Relaxed structures from a DFT study of TiO2 (Pbca)

They can include metastable forms and reference structures, such as a clean host or a free molecule. Learned potentials proposed many of the starting structures, and made any amorphous part.

A crystal (TiO2), relaxed in rev-vdW-DF2:
{"group": "I4_1/amd", "origin": 2, "cell": {"a": 3.793, "c": 9.584}, "sites": [["O", "8e", 0, 0.25, 0.083], ["Ti", "4a", 0, 0.25, 0.875]]}

A crystal (TiO2), relaxed in rev-vdW-DF2:
{"group": "Pbca", "cell": {"a": 5.146, "b": 9.214, "c": 5.474}, "sites": [["O", "8c", 0.0357, 0.2302, 0.3909], ["O", "8c", 0.1846, 0.0099, 0.1487], ["Ti", "8c", 0.1387, 0.6289, 0.4059]]}

A crystal (TiO2), relaxed in rev-vdW-DF2:
{"group": "Pbcn", "cell": {"a": 4.556, "b": 5.536, "c": 4.907}, "sites": [["O", "8d", 0.2293, 0.1181, 0.919], ["Ti", "4c", 0, 0.1759, 0.25]]}

A crystal (TiO2), relaxed in rev-vdW-DF2:
{"group": "P4_2/mnm", "cell": {"a": 4.615, "c": 2.958}, "sites": [["O", "4g", 0.1956, 0.1956, 0.5], ["Ti", "2a", 0, 0, 0]]}
